Relaxed point defects in LaThN2 (R-3m)

Each is one defect in a periodic cell, named by the atoms that it adds and removes. Nearby atoms may have rearranged, and its site needn't be the most stable one. Unless it was free, the lattice is the bulk crystal's, which may come from another functional.

One Th vacancy (La12N24Th11), relaxed in r2SCAN:
47
Lattice="-7.3925 2.134 -6.0584 -9.2406 -5.3351 -12.1168 -11.0887 -6.4021 0" pbc="T T T"
Th -20.304 -7.513 -15.146
Th -14.779 -4.278 -15.146
N -18.479 -6.437 -13.772
N -14.804 -6.395 -13.796
N -12.955 -3.191 -13.788
N -20.577 -9.449 -13.592
La -18.484 -8.578 -12.166
La -14.736 -8.508 -12.105
La -16.63 -5.293 -12.068
La -12.885 -5.329 -12.13
La -11.14 -2.14 -12.104
N -14.537 -4.422 -10.641
N -18.487 -10.674 -10.51
N -16.635 -7.434 -10.462
N -20.31 -7.476 -10.438
N -12.911 -7.454 -10.384
N -11.07 -4.278 -10.446
Th -16.64 -9.607 -9.095
Th -14.811 -6.358 -9.088
Th -11.081 -6.398 -9.08
Th -18.445 -6.349 -9.119
Th -13.001 -3.206 -9.057
Th -9.247 -3.191 -9.088
N -14.811 -8.551 -7.791
N -12.967 -5.316 -7.714
N -9.234 -5.331 -7.665
N -11.093 -2.154 -7.737
N -7.393 -2.155 -7.729
N -16.624 -5.627 -7.534
La -12.986 -7.497 -6.071
La -14.823 -4.249 -6.107
La -9.21 -1.025 -6.071
La -11.051 -4.287 -6.009
La -7.463 -4.309 -5.984
La -5.575 -1.109 -6.046
N -11.335 -6.544 -4.596
N -9.25 -2.909 -4.583
N -14.781 -6.382 -4.38
N -12.907 -3.22 -4.403
N -7.392 0.021 -4.387
N -5.608 -3.238 -4.313
Th -12.873 -5.33 -3.06
Th -7.429 -2.187 -2.998
Th -3.696 -2.134 -3.029
N -1.784 -1.03 -1.745
N -7.146 -4.126 -1.462
La -11.018 -6.361 -0.074

One N vacancy (La12N23Th12), relaxed in r2SCAN:
47
Lattice="-7.3925 2.134 -6.0584 -9.2406 -5.3351 -12.1168 -11.0887 -6.4021 0" pbc="T T T"
Th -14.737 -4.292 -15.191
Th -20.33 -7.474 -15.134
N -20.327 -9.607 -13.784
N -18.488 -6.385 -13.789
N -14.781 -6.384 -13.799
N -12.95 -3.203 -13.802
La -18.474 -8.542 -12.124
La -16.629 -5.41 -12.077
La -12.948 -5.326 -12.12
La -9.241 -5.335 -12.115
La -11.094 -2.131 -12.122
N -16.638 -7.449 -10.452
N -18.487 -10.673 -10.445
N -20.327 -7.51 -10.422
N -12.9 -7.448 -10.42
N -14.784 -4.269 -10.443
N -11.08 -4.275 -10.438
Th -16.63 -9.601 -9.088
Th -18.479 -6.395 -9.076
Th -14.789 -6.4 -9.075
Th -11.137 -6.43 -9.129
Th -12.936 -3.203 -9.081
Th -9.238 -3.148 -9.132
N -14.784 -8.535 -7.721
N -16.635 -5.331 -7.726
N -12.925 -5.35 -7.73
N -11.071 -2.14 -7.74
N -7.401 -2.144 -7.744
La -12.933 -7.467 -6.057
La -14.787 -4.259 -6.065
La -9.238 -1.081 -6.062
La -5.545 -1.073 -6.063
La -11.152 -4.227 -6.019
La -7.326 -4.23 -6.024
N -14.819 -6.379 -4.363
N -11.086 -6.401 -4.383
N -12.922 -3.215 -4.394
N -9.241 -3.199 -4.385
N -5.553 -3.206 -4.396
N -7.394 0.011 -4.379
Th -12.93 -5.336 -3.018
Th -9.237 -5.333 -3.036
Th -7.394 -2.132 -3.022
Th -3.703 -2.138 -3.019
N -7.39 -4.267 -1.663
N -1.854 -1.07 -1.671
La -5.539 -3.198 -0.001
